Relaxed structures: Fd-3m C(110) on Cmc21 Zn2PN3(100)

6 cells of C(110) on 2 of Zn2PN3(100), with [1-10] along [001]; the film is strained by +1.9% and −2.2% in the plane and +0.0% along its normal. The learned potential PET-MAD placed the film on the substrate, for up to three pairs of terminations. DFT then relaxed up to 6 Å on each side of the interface, with the rest of the substrate held and the rest of the film rigid, and the same atoms of each slab alone.

The interface (C132H12N48P16Zn32), relaxed in r2SCAN+rVV10:
240
Lattice="4.9199 0 0 0 10.8756 0 0 0 46.08" pbc="T T F"
N 1.987 1.644 6.869
N 4.447 3.795 6.87
N 1.987 7.082 6.869
N 4.447 9.233 6.87
Zn 0.092 1.952 6.956
Zn 2.554 3.486 6.958
Zn 0.092 7.389 6.956
Zn 2.554 8.924 6.958
N 4.109 0.652 8.239
P 2.394 0.882 8.22
P 4.854 4.558 8.22
N 1.65 4.788 8.24
N 4.109 6.09 8.239
P 2.394 6.32 8.22
P 4.854 9.996 8.22
N 1.65 10.226 8.24
N 1.997 1.648 9.598
N 4.457 3.79 9.597
N 1.997 7.086 9.598
N 4.457 9.228 9.597
Zn 0.005 1.855 9.821
Zn 2.465 3.583 9.821
Zn 0.005 7.293 9.821
Zn 2.465 9.021 9.821
Zn 2.457 0.866 11.371
Zn 4.915 4.571 11.371
Zn 2.457 6.304 11.371
Zn 4.915 10.009 11.371
N 4.45 1.066 11.575
N 1.99 4.371 11.575
N 4.45 6.504 11.575
N 1.99 9.809 11.575
P 4.857 1.851 12.919
N 1.639 2.075 12.919
N 4.099 3.363 12.919
P 2.397 3.587 12.919
P 4.857 7.289 12.919
N 1.639 7.513 12.919
N 4.099 8.8 12.919
P 2.397 9.025 12.919
N 4.45 1.066 14.262
N 1.99 4.371 14.262
N 4.45 6.504 14.262
N 1.99 9.809 14.262
Zn 2.459 0.866 14.453
Zn 4.919 4.572 14.453
Zn 2.459 6.303 14.453
Zn 4.919 10.01 14.453
Zn 4.919 1.853 16.039
Zn 2.459 3.584 16.039
Zn 4.919 7.291 16.039
Zn 2.459 9.022 16.039
N 1.99 1.653 16.229
N 4.45 3.785 16.229
N 1.99 7.09 16.229
N 4.45 9.223 16.229
N 4.099 0.644 17.573
P 2.397 0.868 17.573
P 4.857 4.57 17.573
N 1.639 4.794 17.573
N 4.099 6.082 17.573
P 2.397 6.306 17.573
P 4.857 10.008 17.573
N 1.639 10.232 17.573
N 1.992 1.662 18.926
N 4.441 3.791 18.933
N 1.995 7.085 18.916
N 4.447 9.226 18.912
Zn 0.013 7.309 19.04
Zn 4.919 1.858 19.102
Zn 2.466 9.009 19.091
Zn 2.448 3.598 19.174
Zn 2.461 0.827 20.69
Zn 4.888 4.558 20.738
Zn 2.474 6.284 20.679
N 4.465 6.504 20.748
Zn 0.003 10.007 20.682
N 4.452 1.071 20.859
N 1.989 9.768 20.856
N 1.95 4.374 21.059
P 4.851 7.24 22.133
N 1.653 7.44 22.21
N 4.122 8.775 22.179
P 2.41 8.976 22.208
P 4.81 1.786 22.269
N 1.615 2.004 22.286
N 4.068 3.323 22.292
P 2.385 3.483 22.322
N 4.389 6.429 23.388
N 4.393 0.957 23.551
N 2.016 9.718 23.56
Zn 0.089 9.957 23.673
Zn 2.449 0.778 23.761
N 1.934 4.196 23.81
Zn 4.794 4.642 23.836
Zn 2.478 6.308 23.752
C 2.062 3.435 25.038
C 3.205 3.116 25.705
C 4.42 4.003 25.685
C 1.773 0.363 25.912
C 2.903 6.778 25.914
C 0.526 10.486 25.921
C 4.248 0.342 26.03
C 0.894 3.502 26.044
C 0.46 6.802 25.994
C 1.69 7.503 26.007
C 4.156 7.493 25.99
C 2.993 10.523 26.012
C 2.877 5.652 26.936
C 1.81 1.395 27.024
C 4.282 1.456 26.98
C 0.639 2.318 27.045
C 3.037 2.284 27
C 1.575 4.781 27.044
C 4.152 4.867 26.982
C 0.439 5.739 27.04
C 1.725 8.593 27.002
C 4.185 8.575 27.011
C 0.501 9.444 27.013
C 2.968 9.432 27.009
C 1.763 0.417 28.296
C 4.228 0.416 28.303
C 0.518 3.113 28.347
C 2.973 3.129 28.302
C 1.719 4.012 28.342
C 4.19 4.013 28.3
C 0.482 6.723 28.303
C 2.933 6.699 28.286
C 1.721 7.623 28.295
C 4.175 7.619 28.295
C 0.522 10.379 28.293
C 2.982 10.386 28.299
C 1.735 1.301 29.557
C 4.195 1.301 29.557
C 0.505 2.207 29.557
C 2.965 2.207 29.557
C 1.735 4.926 29.557
C 4.195 4.926 29.557
C 0.505 5.832 29.557
C 2.965 5.832 29.557
C 1.735 8.551 29.557
C 4.195 8.551 29.557
C 0.505 9.457 29.557
C 2.965 9.457 29.557
C 1.735 0.394 30.815
C 4.195 0.394 30.815
C 0.505 3.113 30.815
C 2.965 3.113 30.815
C 1.735 4.02 30.815
C 4.195 4.02 30.815
C 0.505 6.739 30.815
C 2.965 6.739 30.815
C 1.735 7.645 30.815
C 4.195 7.645 30.815
C 0.505 10.364 30.815
C 2.965 10.364 30.815
C 1.735 1.301 32.074
C 4.195 1.301 32.074
C 0.505 2.207 32.074
C 2.965 2.207 32.074
C 1.735 4.926 32.074
C 4.195 4.926 32.074
C 0.505 5.832 32.074
C 2.965 5.832 32.074
C 1.735 8.551 32.074
C 4.195 8.551 32.074
C 0.505 9.457 32.074
C 2.965 9.457 32.074
C 1.735 0.394 33.332
C 4.195 0.394 33.332
C 0.505 3.113 33.332
C 2.965 3.113 33.332
C 1.735 4.02 33.332
C 4.195 4.02 33.332
C 0.505 6.739 33.332
C 2.965 6.739 33.332
C 1.735 7.645 33.332
C 4.195 7.645 33.332
C 0.505 10.364 33.332
C 2.965 10.364 33.332
C 1.735 1.301 34.591
C 4.195 1.301 34.591
C 0.505 2.207 34.591
C 2.965 2.207 34.591
C 1.735 4.926 34.591
C 4.195 4.926 34.591
C 0.505 5.832 34.591
C 2.965 5.832 34.591
C 1.735 8.551 34.591
C 4.195 8.551 34.591
C 0.505 9.457 34.591
C 2.965 9.457 34.591
C 1.735 0.394 35.843
C 4.195 0.394 35.843
C 0.505 3.112 35.843
C 2.965 3.112 35.843
C 1.735 4.019 35.843
C 4.195 4.019 35.843
C 0.505 6.737 35.843
C 2.965 6.737 35.843
C 1.735 7.644 35.843
C 4.195 7.644 35.843
C 0.505 10.362 35.843
C 2.965 10.362 35.843
C 1.735 1.304 37.098
C 4.195 1.304 37.098
C 0.505 2.203 37.097
C 2.966 2.203 37.097
C 1.735 4.929 37.098
C 4.195 4.929 37.098
C 0.505 5.828 37.097
C 2.966 5.828 37.097
C 1.735 8.554 37.098
C 4.195 8.554 37.098
C 0.505 9.454 37.097
C 2.966 9.454 37.097
C 1.735 0.374 38.319
C 4.195 0.374 38.319
C 0.505 3.133 38.319
C 2.965 3.133 38.319
C 1.735 4 38.319
C 4.195 4 38.319
C 0.505 6.758 38.319
C 2.965 6.758 38.319
C 1.735 7.625 38.319
C 4.195 7.625 38.319
C 0.505 10.383 38.319
C 2.965 10.383 38.319
H 1.736 0.967 39.237
H 4.196 0.967 39.237
H 0.505 2.542 39.238
H 2.965 2.542 39.238
H 1.736 4.593 39.237
H 4.196 4.593 39.237
H 0.505 6.167 39.238
H 2.965 6.167 39.238
H 1.736 8.218 39.237
H 4.196 8.218 39.237
H 0.505 9.792 39.238
H 2.965 9.792 39.238

The strained slab of Fd-3m C(110) alone (C132H12), relaxed in r2SCAN+rVV10:
144
Lattice="4.9199 0 0 0 10.8756 0 0 0 26.88" pbc="T T F"
C 1.85 0.345 6.803
C 4.311 0.349 6.804
C 0.62 3.284 6.8
C 3.08 3.281 6.8
C 1.851 3.971 6.8
C 4.309 3.974 6.8
C 0.621 6.905 6.802
C 3.082 6.907 6.801
C 1.851 7.596 6.803
C 4.312 7.597 6.802
C 0.62 10.531 6.804
C 3.082 10.533 6.803
C 1.849 1.396 7.846
C 4.311 1.399 7.846
C 0.621 2.235 7.844
C 3.079 2.233 7.844
C 1.852 5.019 7.845
C 4.31 5.022 7.845
C 0.623 5.855 7.845
C 3.08 5.857 7.843
C 1.853 8.644 7.847
C 4.311 8.646 7.846
C 0.623 9.48 7.846
C 3.082 9.482 7.846
C 1.855 0.449 9.139
C 4.316 0.451 9.137
C 0.623 3.174 9.141
C 3.085 3.175 9.141
C 1.853 4.074 9.139
C 4.315 4.076 9.138
C 0.625 6.798 9.14
C 3.087 6.799 9.139
C 1.855 7.698 9.14
C 4.316 7.7 9.139
C 0.625 10.425 9.141
C 3.086 10.426 9.141
C 1.853 1.357 10.39
C 4.313 1.357 10.39
C 0.623 2.264 10.39
C 3.083 2.264 10.39
C 1.853 4.983 10.39
C 4.313 4.983 10.39
C 0.623 5.889 10.39
C 3.083 5.889 10.39
C 1.853 8.608 10.39
C 4.313 8.608 10.39
C 0.623 9.514 10.39
C 3.083 9.514 10.39
C 1.853 0.451 11.649
C 4.313 0.451 11.649
C 0.623 3.17 11.649
C 3.083 3.17 11.649
C 1.853 4.076 11.649
C 4.313 4.076 11.649
C 0.623 6.795 11.649
C 3.083 6.795 11.649
C 1.853 7.702 11.649
C 4.313 7.702 11.649
C 0.623 10.421 11.649
C 3.083 10.421 11.649
C 1.853 1.357 12.907
C 4.313 1.357 12.907
C 0.623 2.264 12.907
C 3.083 2.264 12.907
C 1.853 4.983 12.907
C 4.313 4.983 12.907
C 0.623 5.889 12.907
C 3.083 5.889 12.907
C 1.853 8.608 12.907
C 4.313 8.608 12.907
C 0.623 9.514 12.907
C 3.083 9.514 12.907
C 1.853 0.451 14.165
C 4.313 0.451 14.165
C 0.623 3.17 14.165
C 3.083 3.17 14.165
C 1.853 4.076 14.165
C 4.313 4.076 14.165
C 0.623 6.795 14.165
C 3.083 6.795 14.165
C 1.853 7.702 14.165
C 4.313 7.702 14.165
C 0.623 10.421 14.165
C 3.083 10.421 14.165
C 1.853 1.357 15.424
C 4.313 1.357 15.424
C 0.623 2.264 15.424
C 3.083 2.264 15.424
C 1.853 4.983 15.424
C 4.313 4.983 15.424
C 0.623 5.889 15.424
C 3.083 5.889 15.424
C 1.853 8.608 15.424
C 4.313 8.608 15.424
C 0.623 9.514 15.424
C 3.083 9.514 15.424
C 1.853 0.451 16.676
C 4.313 0.451 16.676
C 0.623 3.169 16.676
C 3.083 3.169 16.676
C 1.853 4.076 16.676
C 4.313 4.076 16.676
C 0.623 6.794 16.676
C 3.083 6.794 16.676
C 1.853 7.701 16.676
C 4.313 7.701 16.676
C 0.623 10.419 16.676
C 3.083 10.419 16.676
C 1.852 1.361 17.931
C 4.312 1.361 17.931
C 0.623 2.26 17.931
C 3.083 2.26 17.931
C 1.852 4.986 17.931
C 4.312 4.986 17.931
C 0.623 5.885 17.931
C 3.083 5.885 17.931
C 1.852 8.611 17.931
C 4.312 8.611 17.931
C 0.623 9.51 17.931
C 3.083 9.51 17.931
C 1.853 0.431 19.152
C 4.312 0.431 19.152
C 0.623 3.19 19.153
C 3.082 3.19 19.153
C 1.853 4.056 19.152
C 4.312 4.056 19.152
C 0.623 6.815 19.153
C 3.082 6.815 19.153
C 1.853 7.682 19.152
C 4.312 7.682 19.152
C 0.623 10.44 19.153
C 3.082 10.44 19.153
H 1.853 1.024 20.07
H 4.313 1.024 20.07
H 0.622 2.598 20.072
H 3.082 2.598 20.072
H 1.853 4.649 20.07
H 4.313 4.649 20.07
H 0.622 6.224 20.072
H 3.082 6.224 20.072
H 1.853 8.275 20.07
H 4.313 8.275 20.07
H 0.622 9.849 20.072
H 3.082 9.849 20.072
